Relaxed structures from a DFT study of an O vacancy near the interface of SiO2 on 4H-SiC(1-100)

They can include metastable forms and reference structures, such as a clean host or a free molecule. Learned potentials proposed many of the starting structures, and made any amorphous part.

A periodic cell (C80H4O68Si112, charge -2), relaxed in r2SCAN:
264
Lattice="12.3112 0 0 0 10.0772 0 -0.1149 0.7693 25.09" pbc="T T T"
Si 7.613 5.15 0.215
Si 4.517 5.273 0.197
C 7.721 7.059 0.233
C 1.471 7.173 0.231
C 4.574 7.179 0.198
H 3.021 10.016 0.171
Si 10.722 5.142 0.329
Si 1.466 5.285 0.318
C 10.705 7.037 0.324
Si 6.077 2.679 1.139
Si 3.013 2.777 1.127
C 9.146 4.539 1.147
C 6.059 4.563 1.071
Si 3.033 7.757 1.139
Si 6.135 7.76 1.081
Si 12.278 2.648 1.157
Si 9.173 2.696 1.236
C 12.276 4.534 1.161
C 3.017 4.667 1.193
Si 9.191 7.752 1.195
Si 12.254 7.755 1.156
C 3.026 9.627 1.198
C 6.15 9.645 1.164
C 9.177 9.649 1.178
C 12.219 9.634 1.188
Si 1.482 0.191 2.04
Si 4.577 0.196 2.023
C 1.51 2.085 2.035
C 4.534 2.094 2.013
Si 7.65 0.183 2.089
Si 10.709 0.18 2.095
C 7.618 2.081 2.072
C 10.731 2.075 2.078
Si 6.103 5.212 2.883
Si 9.173 5.211 2.921
Si 12.27 5.2 2.939
C 3.039 7.135 2.925
C 6.137 7.11 2.872
C 9.202 7.106 2.948
C 12.27 7.1 2.924
Si 3.032 5.249 2.952
Si 1.499 2.708 3.823
Si 4.557 2.707 3.804
Si 7.639 2.706 3.837
Si 10.731 2.702 3.84
C 1.497 4.596 3.839
C 4.574 4.597 3.812
C 7.637 4.592 3.806
C 10.722 4.589 3.821
Si 1.499 7.744 3.817
Si 4.593 7.749 3.788
Si 7.658 7.733 3.813
Si 10.742 7.731 3.831
C 1.488 9.633 3.818
C 4.584 9.637 3.805
C 7.659 9.621 3.846
C 10.727 9.619 3.852
Si 3.038 0.184 4.697
Si 6.115 0.185 4.708
Si 9.195 0.182 4.733
Si 12.271 0.184 4.722
C 3.03 2.078 4.704
C 6.097 2.078 4.695
C 9.188 2.077 4.72
C 12.268 2.08 4.715
Si 1.5 5.22 5.615
Si 4.584 5.228 5.59
Si 7.657 5.219 5.588
Si 10.736 5.226 5.602
C 1.508 7.118 5.602
C 4.596 7.122 5.573
C 7.67 7.115 5.59
C 10.748 7.115 5.604
Si 3.03 2.708 6.473
Si 6.117 2.706 6.462
Si 9.197 2.708 6.492
Si 12.272 2.71 6.487
C 3.049 4.596 6.497
C 6.118 4.592 6.469
C 9.203 4.595 6.486
C 12.266 4.596 6.502
Si -0.03 7.745 6.499
Si 3.058 7.743 6.479
Si 6.134 7.747 6.471
Si 9.211 7.746 6.489
C 3.044 9.632 6.477
C 6.129 9.633 6.479
C 9.211 9.633 6.503
C 12.28 9.632 6.496
C 4.579 2.08 7.334
C 1.489 2.08 7.367
C 7.654 2.08 7.36
C 10.742 2.09 7.4
Si 1.506 10.263 7.373
Si 4.587 10.26 7.353
Si 7.669 10.264 7.369
Si 10.75 10.267 7.393
Si 6.124 5.229 8.234
C 6.154 7.119 8.241
Si 3.063 5.228 8.278
Si 9.219 5.233 8.262
Si 12.265 5.231 8.281
C -0.027 7.121 8.285
C 3.07 7.12 8.266
C 9.222 7.124 8.265
Si 1.49 2.702 9.134
Si 4.593 2.71 9.089
Si 7.662 2.712 9.125
C 7.662 4.6 9.102
Si 1.524 7.748 9.147
Si 4.632 7.738 9.134
Si 7.686 7.754 9.144
C 4.605 9.621 9.122
C 7.689 9.638 9.144
Si 10.753 2.718 9.19
C 1.497 4.593 9.153
C 4.615 4.597 9.171
C 10.735 4.608 9.216
Si 10.743 7.755 9.175
C 1.513 9.633 9.155
C 10.768 9.643 9.175
C 3.052 2.052 9.923
C 6.11 2.076 9.968
C 9.197 2.085 10.023
Si 3.07 10.233 10.011
Si 6.138 10.27 9.995
Si 9.226 10.28 10.042
C -0.012 2.103 10.114
Si -0.007 10.277 10.083
Si 7.66 5.242 10.848
Si 1.5 5.241 10.917
C 1.536 7.132 10.929
C 4.682 7.118 10.924
C 7.698 7.14 10.93
Si 4.662 5.221 10.982
Si 10.734 5.261 11.019
C 10.733 7.156 10.987
Si 3.051 2.707 11.619
Si 6.073 2.687 11.719
C 3.049 4.595 11.749
Si 9.219 2.693 11.791
C 9.136 4.57 11.778
Si 3.13 7.705 11.768
Si -0.01 7.771 11.806
Si 6.193 7.806 11.827
C 3.095 9.575 11.796
C 6.155 9.679 11.763
C 9.243 9.7 11.83
Si -0.004 2.761 11.928
C 6.223 4.561 11.872
C -0.027 4.656 11.93
Si 9.198 7.824 11.86
C 0.01 9.633 11.881
C 4.526 2.095 12.607
C 7.615 2.121 12.628
C 1.625 2.058 12.658
C 10.745 2.093 12.714
Si 1.595 10.231 12.697
Si 4.612 10.281 12.656
Si 7.669 10.333 12.662
Si 10.789 10.296 12.774
O 8.722 4.94 13.156
O 3.303 6.933 13.223
O -0.053 7.111 13.311
Si 7.178 4.452 13.539
Si 3.011 5.343 13.451
O 6.414 7.493 13.456
O 9.008 7.562 13.49
Si 0.103 5.513 13.613
H 10.673 2.475 13.742
O 7.323 2.835 13.888
O 2.134 2.539 13.961
Si 3.779 2.785 14.144
H 4.659 9.823 14.061
O 1.586 5.263 14.198
O 7.642 9.723 14.176
O 1.794 9.754 14.238
O 4.025 4.415 14.331
Si 7.693 8.092 14.323
O 10.895 9.826 14.337
O 11.412 5.08 14.798
O 6.713 5.12 14.902
O 4.214 2.097 15.514
O 2.908 7.761 15.704
Si 1.859 9.009 15.672
O 7.717 7.816 15.907
Si 11.278 9.418 15.862
O 0.33 8.528 15.951
Si 11.381 4.724 16.38
Si 6.207 5.154 16.439
O 11.039 3.146 16.515
O 5.155 6.391 16.509
O 10.054 8.658 16.54
O 11.602 0.653 16.729
Si 4.062 7.519 16.842
O 2.377 10.069 16.797
Si 4.269 2.835 16.957
O 5.579 3.76 16.974
O 0.523 4.964 17.103
O 10.199 5.558 17.072
O 4.72 9.003 17.12
O 3.057 3.893 17.16
Si 8.578 8.454 17.183
O 7.52 5.267 17.33
Si 11.775 2.048 17.454
O 1.02 2.457 17.63
Si 1.594 3.961 17.827
O 7.909 9.812 17.756
Si 3.69 10.111 17.778
O 4.241 1.555 17.96
Si 8.897 5.672 18.041
O 3.243 7.095 18.171
O 8.723 7.271 18.311
O 11.188 2.099 18.94
O 3.301 9.526 19.238
O 9.104 4.648 19.277
O 1.791 4.363 19.377
Si 7.977 10.427 19.362
O 8.11 2.098 19.48
Si 3.167 7.926 19.571
O 9.577 9.895 19.55
O 1.697 7.689 20.164
Si 8.724 3.388 20.276
Si 11.361 2.113 20.549
O 4.339 7.391 20.505
O 11.408 8.061 20.469
Si 10.509 9.404 20.752
Si 1.21 4.323 20.887
O 0.322 2.982 21.042
O 10.042 2.86 21.08
O 0.326 5.68 21.1
Si 0.422 7.31 21.053
Si 5.871 7.804 21.06
O 11.508 10.663 21.082
O 6.587 6.312 21.31
O 7.896 4.111 21.488
O 2.462 4.174 21.941
O 9.475 9.106 21.959
Si 7.708 5.571 22.181
O 9.056 6.526 22.27
O 0.625 7.867 22.548
O 5.437 8.126 22.638
Si 9.226 7.955 23.036
O 2.916 8.96 23.128
Si 2.747 4.512 23.496
Si 1.386 8.77 23.628
Si 4.458 8.864 23.628
O 0.738 10.282 23.678
O 4.977 10.431 23.721
O 4.094 5.412 23.778
O 7.352 5.382 23.772
O 7.633 0.912 23.863
O 10.478 0.873 23.893
O 1.451 5.412 23.909
O 7.899 8.279 23.947
H 10.636 5.487 24.007
O 10.55 8.117 23.989
Si 6.151 1.089 24.549
Si 11.967 1.03 24.561
Si 9.053 1.209 24.602
O 2.845 3.256 24.568
O -0.102 2.649 24.767
O 5.921 2.7 24.755
O 9.073 2.829 24.824

A periodic cell (C80H4O68Si112, charge -2), relaxed in r2SCAN:
264
Lattice="12.3112 0 0 0 10.0772 0 -0.1149 0.7693 25.09" pbc="T T T"
Si 7.614 5.15 0.226
Si 4.519 5.283 0.196
C 7.707 7.063 0.246
C 1.468 7.178 0.215
C 4.577 7.186 0.188
H 3.027 10.02 0.168
Si 10.713 5.149 0.316
Si 1.467 5.292 0.306
C 10.687 7.042 0.29
Si 6.077 2.687 1.141
Si 3.014 2.786 1.121
C 6.057 4.57 1.085
Si 3.034 7.762 1.12
Si 6.127 7.763 1.084
Si 12.246 7.76 1.125
Si 9.175 2.704 1.237
Si 12.278 2.655 1.151
C 9.149 4.546 1.161
C 12.273 4.543 1.154
C 3.016 4.675 1.195
Si 9.186 7.756 1.186
C 3.026 9.632 1.196
C 12.219 9.64 1.184
C 6.151 9.65 1.167
C 9.177 9.655 1.179
Si 1.482 0.196 2.032
Si 4.578 0.202 2.019
C 1.51 2.092 2.031
C 4.533 2.1 2.015
Si 7.65 0.188 2.087
Si 10.71 0.186 2.089
C 7.62 2.086 2.074
C 10.734 2.082 2.08
Si 6.099 5.218 2.888
Si 9.177 5.217 2.925
Si 12.267 5.206 2.931
Si 3.032 5.255 2.949
C 3.037 7.142 2.92
C 6.132 7.116 2.881
C 9.202 7.113 2.948
C 12.264 7.107 2.909
Si 1.501 2.712 3.815
Si 4.558 2.713 3.801
Si 7.641 2.71 3.832
Si 10.735 2.707 3.838
C 1.496 4.602 3.839
C 4.572 4.603 3.817
C 7.639 4.598 3.812
C 10.725 4.595 3.825
Si 7.657 7.738 3.812
Si 10.741 7.736 3.826
Si 1.496 7.75 3.807
Si 4.588 7.755 3.788
C 1.489 9.639 3.816
C 4.584 9.643 3.806
C 7.661 9.627 3.849
C 10.73 9.625 3.851
Si 3.038 0.188 4.695
Si 6.116 0.19 4.706
Si 9.198 0.186 4.731
Si 12.273 0.189 4.719
C 3.031 2.084 4.705
C 6.101 2.085 4.697
C 9.192 2.083 4.722
C 12.273 2.086 4.717
Si 1.5 5.23 5.613
Si 4.584 5.232 5.589
Si 7.659 5.229 5.59
Si 10.739 5.23 5.6
C 1.506 7.125 5.599
C 4.594 7.128 5.578
C 7.671 7.122 5.593
C 10.75 7.121 5.605
Si 3.036 2.712 6.474
Si 6.12 2.711 6.463
Si 9.205 2.712 6.494
Si 12.275 2.713 6.489
C 3.049 4.602 6.499
C 6.119 4.598 6.472
C 9.206 4.601 6.489
C 12.269 4.601 6.505
Si -0.028 7.748 6.499
Si 3.056 7.747 6.479
Si 9.212 7.75 6.488
Si 6.135 7.751 6.472
C -0.029 9.637 6.497
C 3.046 9.637 6.478
C 6.13 9.639 6.481
C 9.215 9.638 6.504
C 4.583 2.085 7.336
C 1.495 2.086 7.369
C 7.66 2.087 7.36
C 10.748 2.095 7.402
Si 1.509 10.268 7.376
Si 4.589 10.266 7.355
Si 7.672 10.27 7.371
Si 10.755 10.273 7.396
Si 6.129 5.232 8.238
C 6.155 7.124 8.243
Si 3.062 5.231 8.284
Si 9.219 5.236 8.267
Si 12.271 5.234 8.286
C -0.024 7.126 8.287
C 3.071 7.125 8.269
C 9.225 7.129 8.268
Si 1.496 2.706 9.139
Si 4.598 2.713 9.091
Si 7.668 2.716 9.128
C 7.664 4.604 9.107
Si 4.634 7.741 9.141
Si 7.688 7.757 9.148
C 4.607 9.625 9.123
C 7.691 9.643 9.144
Si 10.76 2.722 9.192
C 1.501 4.596 9.158
C 4.618 4.602 9.174
C 10.739 4.613 9.217
Si 1.527 7.751 9.155
Si 10.747 7.758 9.182
C 1.517 9.637 9.156
C 10.773 9.647 9.177
C 3.06 2.057 9.931
C 6.115 2.081 9.971
C 9.203 2.089 10.023
Si 3.074 10.236 10.016
Si 6.141 10.273 9.997
Si 9.231 10.283 10.043
C -0.005 2.106 10.118
Si -0.001 10.278 10.089
Si 1.505 5.244 10.926
Si 7.663 5.246 10.856
C 1.541 7.135 10.934
C 4.686 7.122 10.928
C 7.702 7.144 10.931
Si 4.667 5.228 10.991
Si 10.74 5.266 11.025
C 10.738 7.16 10.989
Si 3.057 2.708 11.634
Si 6.081 2.69 11.729
Si 9.226 2.696 11.795
C 3.055 4.598 11.755
C 9.142 4.573 11.781
Si 3.134 7.709 11.776
Si -0.006 7.773 11.815
Si 6.199 7.81 11.833
C 3.101 9.579 11.799
C 6.16 9.684 11.761
C 9.25 9.705 11.827
Si 0.005 2.764 11.939
C 6.228 4.564 11.88
C -0.022 4.658 11.933
Si 9.202 7.828 11.863
C 0.021 9.636 11.884
C 4.534 2.099 12.617
C 7.624 2.124 12.63
C 1.633 2.059 12.673
C 10.751 2.096 12.715
Si 1.606 10.229 12.72
Si 4.619 10.284 12.664
Si 7.676 10.335 12.664
Si 10.798 10.299 12.779
O 8.728 4.941 13.157
O 3.31 6.938 13.228
O -0.053 7.11 13.314
Si 3.021 5.348 13.462
O 6.42 7.492 13.455
O 9.01 7.565 13.485
Si 7.187 4.454 13.559
Si 0.105 5.512 13.625
H 10.678 2.475 13.745
O 7.333 2.833 13.889
O 2.145 2.545 13.97
H 4.667 9.818 14.064
Si 3.792 2.788 14.166
O 1.592 5.267 14.197
O 7.645 9.723 14.17
O 4.037 4.419 14.332
Si 7.699 8.092 14.332
O 1.831 9.745 14.252
O 10.922 9.825 14.329
O 11.417 5.066 14.801
O 6.734 5.111 14.926
O 4.23 2.101 15.531
O 2.934 7.746 15.738
Si 1.892 9.001 15.7
O 7.728 7.82 15.906
O 0.356 8.53 15.947
Si 11.301 9.416 15.862
Si 11.39 4.731 16.395
O 11.038 3.157 16.542
Si 6.238 5.148 16.475
O 5.178 6.378 16.524
O 10.079 8.636 16.501
O 11.612 0.661 16.713
O 2.402 10.053 16.83
Si 4.092 7.506 16.884
Si 4.294 2.825 16.989
O 5.608 3.747 16.992
O 0.546 4.968 17.089
O 10.22 5.589 17.071
O 4.741 8.993 17.143
O 3.088 3.894 17.182
Si 8.598 8.502 17.171
O 7.555 5.272 17.356
Si 11.794 2.048 17.457
O 1.044 2.458 17.582
O 7.969 9.887 17.675
Si 1.609 3.959 17.82
Si 3.714 10.085 17.826
O 4.248 1.54 17.984
Si 8.928 5.728 18.058
O 3.287 7.064 18.212
O 8.741 7.324 18.3
O 11.26 2.086 18.957
O 9.169 4.769 19.331
O 3.317 9.478 19.275
Si 7.94 10.531 19.322
O 8.21 2.228 19.362
O 1.774 4.35 19.375
O 9.566 9.946 19.529
Si 3.067 7.883 19.608
O 1.506 7.745 19.993
Si 8.774 3.452 20.254
O 11.288 8.043 20.545
Si 11.376 2.109 20.568
O 4.004 7.253 20.732
Si 10.434 9.433 20.759
Si 1.207 4.323 20.89
Si 0.353 7.318 21.021
Si 5.674 7.612 20.991
O 10.08 2.907 21.075
O 0.347 2.966 21.076
O 0.322 5.682 21.101
O 11.473 10.661 21.119
O 6.329 6.113 21.443
O 7.918 4.104 21.489
O 2.469 4.181 21.937
O 9.381 9.166 21.968
Si 7.609 5.531 22.189
O 8.891 6.584 22.215
O 0.661 7.873 22.506
O 5.436 8.159 22.584
Si 9.131 7.983 23.006
O 2.919 9.001 23.141
Si 2.756 4.518 23.485
Si 1.39 8.777 23.601
Si 4.471 8.871 23.593
O 0.729 10.283 23.674
O 4.978 10.441 23.729
O 7.38 5.332 23.812
O 4.101 5.411 23.789
O 7.633 0.933 23.868
O 10.477 0.873 23.9
O 1.455 5.412 23.907
O 10.486 8.09 23.949
H 10.61 5.473 23.999
O 7.845 8.313 23.973
Si 6.151 1.098 24.546
Si 11.967 1.037 24.553
Si 9.054 1.218 24.599
O 2.848 3.263 24.568
O -0.101 2.656 24.765
O 5.917 2.708 24.762
O 9.085 2.837 24.83

A periodic cell (C80H4O68Si112), relaxed in r2SCAN:
264
Lattice="12.3112 0 0 0 10.0772 0 -0.1149 0.7693 25.09" pbc="T T T"
C 4.631 7.189 0.137
Si 7.638 5.165 0.186
Si 4.546 5.273 0.166
C 7.78 7.068 0.211
C 1.511 7.18 0.235
H 3.055 10.029 0.175
Si 1.496 5.289 0.312
Si 10.768 5.138 0.353
C 10.762 7.03 0.377
Si 6.114 2.691 1.142
Si 3.044 2.779 1.123
C 9.168 4.537 1.128
C 6.091 4.574 1.053
Si 3.078 7.759 1.123
Si 6.181 7.77 1.052
Si 0.001 2.647 1.161
Si 9.201 2.692 1.227
C 0.008 4.532 1.177
C 3.053 4.674 1.182
Si 9.233 7.755 1.202
Si 12.302 7.756 1.185
C 3.062 9.627 1.198
C 9.21 9.649 1.181
C 12.252 9.634 1.194
C 6.185 9.653 1.161
Si 1.517 0.19 2.043
Si 4.61 0.2 2.024
C 1.545 2.083 2.033
C 4.568 2.099 2.007
Si 7.682 0.186 2.092
Si 10.741 0.182 2.098
C 7.65 2.083 2.071
C 10.76 2.077 2.075
Si 3.061 5.247 2.947
Si 6.124 5.214 2.876
Si 9.195 5.208 2.917
C -0.009 7.098 2.945
C 3.071 7.135 2.915
C 6.163 7.114 2.853
Si -0.013 5.197 2.951
C 9.223 7.104 2.952
Si 1.528 2.702 3.819
Si 4.585 2.706 3.801
Si 7.666 2.702 3.832
Si 10.756 2.699 3.837
C 1.527 4.592 3.843
C 4.599 4.596 3.807
C 7.658 4.59 3.803
C 10.742 4.587 3.818
Si 1.529 7.743 3.825
Si 4.617 7.749 3.784
Si 7.678 7.731 3.814
Si 10.763 7.727 3.839
C 1.515 9.631 3.824
C 4.609 9.637 3.807
C 7.682 9.619 3.849
C 10.75 9.617 3.856
Si -0.017 0.179 4.726
Si 3.061 0.179 4.702
Si 6.137 0.182 4.712
Si 9.217 0.177 4.737
C -0.016 2.077 4.714
C 3.058 2.076 4.703
C 6.126 2.076 4.695
C 9.214 2.075 4.721
Si 1.517 5.221 5.619
Si 4.599 5.222 5.586
Si 7.669 5.221 5.589
Si 10.747 5.219 5.6
C 1.523 7.116 5.61
C 4.608 7.119 5.574
C 7.677 7.113 5.592
C 10.757 7.11 5.613
Si -0.026 2.701 6.489
Si 3.052 2.699 6.476
Si 6.134 2.698 6.465
Si 9.218 2.7 6.497
C 3.062 4.59 6.499
C 6.13 4.586 6.469
C 9.213 4.589 6.486
C 12.278 4.59 6.501
Si -0.021 7.736 6.507
Si 3.068 7.736 6.486
Si 6.143 7.739 6.477
Si 9.217 7.737 6.495
C -0.021 9.624 6.502
C 3.056 9.625 6.484
C 6.14 9.626 6.485
C 9.222 9.626 6.508
C 4.597 2.071 7.334
C 1.506 2.074 7.364
C 7.673 2.073 7.36
C 10.759 2.082 7.402
Si 1.515 10.256 7.381
Si 4.598 10.253 7.361
Si 7.68 10.257 7.378
Si 10.759 10.259 7.402
Si 6.129 5.217 8.24
C 6.15 7.11 8.249
Si 3.06 5.216 8.287
Si 9.215 5.221 8.268
Si 12.268 5.219 8.287
C -0.031 7.112 8.293
C 3.068 7.111 8.275
C 9.217 7.114 8.273
Si 1.493 2.69 9.135
Si 4.6 2.697 9.088
Si 7.67 2.7 9.13
C 7.662 4.587 9.104
Si 4.627 7.724 9.15
C 4.602 9.608 9.13
Si 10.757 2.706 9.194
C 1.495 4.581 9.157
C 4.614 4.586 9.174
C 10.733 4.598 9.217
Si 1.519 7.735 9.161
Si 7.681 7.74 9.159
Si 10.736 7.741 9.191
C 1.507 9.622 9.163
C 7.686 9.626 9.152
C 10.761 9.63 9.183
C 3.058 2.039 9.922
C 6.116 2.062 9.968
C 9.202 2.071 10.031
Si 3.065 10.219 10.018
Si 6.134 10.255 10.004
C -0.01 2.09 10.117
Si -0.02 10.263 10.094
Si 9.221 10.265 10.057
Si 1.487 5.227 10.926
Si 7.651 5.226 10.853
C 1.522 7.118 10.941
C 4.667 7.104 10.938
C 7.684 7.124 10.945
Si 4.651 5.211 10.989
Si 10.722 5.249 11.027
C 10.715 7.142 11.003
Si 3.039 2.689 11.62
Si 6.071 2.666 11.722
Si 9.213 2.676 11.805
C 3.037 4.578 11.754
C 9.125 4.552 11.784
Si 3.113 7.688 11.786
Si -0.027 7.755 11.819
Si 6.177 7.791 11.841
C 3.076 9.559 11.804
C 6.141 9.665 11.773
C 9.222 9.684 11.849
Si -0.012 2.744 11.937
C 6.21 4.54 11.865
C -0.042 4.64 11.937
Si 9.178 7.807 11.889
C -0.02 9.617 11.893
C 4.519 2.079 12.598
C 7.607 2.105 12.642
C 1.614 2.037 12.657
C 10.738 2.077 12.728
Si 1.568 10.209 12.699
Si 4.594 10.266 12.663
Si 7.65 10.317 12.688
Si 10.76 10.281 12.807
O 8.7 4.936 13.156
O 3.283 6.917 13.242
O 12.243 7.096 13.323
Si 7.156 4.439 13.53
Si 2.99 5.324 13.463
O 6.383 7.483 13.47
O 8.973 7.552 13.523
Si 0.081 5.498 13.625
H 10.669 2.471 13.753
O 7.31 2.826 13.895
O 2.125 2.51 13.958
Si 3.769 2.762 14.132
H 4.627 9.809 14.068
O 1.562 5.235 14.206
O 1.708 9.692 14.228
O 7.608 9.706 14.204
O 4.007 4.39 14.334
Si 7.652 8.076 14.353
O 10.804 9.816 14.382
O 11.375 5.084 14.808
O 6.645 5.115 14.87
O 4.201 2.061 15.495
Si 1.73 8.98 15.676
O 2.759 7.719 15.767
O 7.637 7.792 15.947
Si 11.159 9.397 15.913
O 0.205 8.499 15.972
O 11.02 3.072 16.439
Si 11.32 4.663 16.369
Si 6.092 5.157 16.385
O 5.062 6.41 16.444
O 9.917 8.683 16.635
O 11.506 0.596 16.824
Si 3.974 7.522 16.838
O 2.249 10.091 16.752
Si 4.18 2.833 16.92
O 5.466 3.782 16.963
O 2.933 3.851 17.076
O 0.43 4.917 17.145
O 10.099 5.414 17.095
O 4.598 9.03 17.083
O 7.396 5.261 17.284
Si 8.475 8.317 17.275
Si 11.684 2.022 17.477
O 0.922 2.41 17.729
Si 3.56 10.149 17.717
Si 1.519 3.915 17.838
O 4.145 1.571 17.94
Si 8.779 5.495 18.029
O 7.695 9.558 18.033
O 3.277 7.094 18.242
O 8.675 7.104 18.368
O 11.004 2.153 18.931
O 8.86 4.317 19.159
O 3.163 9.597 19.19
O 1.81 4.322 19.372
Si 3.365 8.027 19.569
O 9.55 9.745 19.631
Si 7.945 10.122 19.586
O 7.847 1.742 19.843
O 4.879 7.851 20.114
Si 8.528 3.218 20.343
O 11.715 8.16 20.344
Si 11.261 2.162 20.532
O 2.128 7.6 20.498
Si 10.67 9.361 20.735
Si 1.204 4.333 20.87
O 0.181 3.087 21.012
Si 6.2 8.149 21.02
O 11.524 10.715 21.024
O 9.884 2.774 21.118
O 0.405 5.741 21.056
Si 0.636 7.347 21.069
O 6.971 6.711 21.223
O 7.766 4.183 21.448
O 2.435 4.129 21.941
O 9.684 8.967 21.95
Si 7.806 5.659 22.157
O 9.259 6.414 22.36
O 5.54 8.402 22.49
O 0.632 7.901 22.575
Si 9.395 7.881 23.077
O 2.959 8.96 23.105
Si 2.75 4.498 23.486
Si 1.428 8.791 23.642
Si 4.503 8.937 23.593
O 4.103 5.409 23.747
O 7.307 5.486 23.707
O 0.789 10.305 23.686
O 4.97 10.508 23.745
O 7.659 0.895 23.858
O 10.51 0.864 23.89
O 1.467 5.416 23.903
O 8.02 8.241 23.91
H 10.714 5.488 24.034
O 10.673 8.121 24.05
Si 12 1.034 24.565
Si 6.185 1.119 24.559
Si 9.085 1.2 24.601
O 2.869 3.254 24.566
O -0.079 2.653 24.769
O 5.978 2.729 24.75
O 9.093 2.822 24.815
